Relaxed structures from a DFT study of perovskite BaZrO3; (001) film at 0% biaxial strain

They can include metastable forms, forms that only their symmetry keeps from distorting, and reference structures, such as a clean host or a free molecule. Many lattices were held, and may come from another functional. Learned potentials proposed many of the starting structures, and made any amorphous part.

A crystal, started in the perovskite structure (BaZrO3), loosely relaxed in PBEsol while clamped as a (001) film:
{"group": "P-1", "cell": {"a": 5.903, "b": 5.904, "c": 5.909, "alpha": 60.08, "beta": 60.07, "gamma": 60.05}, "sites": [["Ba", "2i", 0.2497, 0.25, 0.2503], ["O", "2i", 0.2258, 0.7514, 0.2742], ["O", "2i", 0.2471, 0.7217, 0.7783], ["O", "2i", 0.2769, 0.223, 0.7457], ["Zr", "1a", 0, 0, 0], ["Zr", "1h", 0.5, 0.5, 0.5]]}

A crystal, started in the perovskite structure (BaZrO3), loosely relaxed in PBEsol while clamped as a (001) film:
{"group": "C2/m", "cell": {"a": 8.356, "b": 8.349, "c": 5.909, "beta": 135.0}, "sites": [["Ba", "4i", 0.2492, 0.5, 0.9992], ["O", "4g", 0, 0.2663, 0], ["O", "4h", 0, 0.2657, 0.5], ["O", "4i", 0.2187, 0, 0.4681], ["Zr", "4f", 0.25, 0.25, 0.5]]}

A crystal, started in the perovskite structure (BaZrO3), relaxed in PBEsol while clamped as a (001) film:
{"group": "C2/m", "cell": {"a": 8.356, "b": 8.356, "c": 5.91, "beta": 134.91}, "sites": [["Ba", "4i", 0.2496, 0, 0.9998], ["O", "4g", 0, 0.2419, 0], ["O", "4h", 0, 0.229, 0.5], ["O", "4i", 0.2213, 0.5, 0.4844], ["Zr", "4f", 0.25, 0.25, 0.5]]}

A crystal, started in the perovskite structure (BaZrO3), relaxed in r2SCAN+rVV10 while clamped as a (001) film:
{"group": "I4/mcm", "cell": {"a": 5.931, "c": 8.392}, "sites": [["Ba", "4b", 0, 0.5, 0.25], ["O", "4a", 0, 0, 0.25], ["O", "8h", 0.2394, 0.2606, 0.5], ["Zr", "4c", 0, 0, 0]]}

A crystal, started in the perovskite structure (BaZrO3), relaxed in LDA while clamped as a (001) film:
{"group": "C2/m", "cell": {"a": 8.292, "b": 8.292, "c": 5.865, "beta": 134.87}, "sites": [["Ba", "4i", 0.2494, 0, 0.9997], ["O", "4g", 0, 0.2408, 0], ["O", "4h", 0, 0.2257, 0.5], ["O", "4i", 0.2172, 0.5, 0.4826], ["Zr", "4f", 0.25, 0.25, 0.5]]}
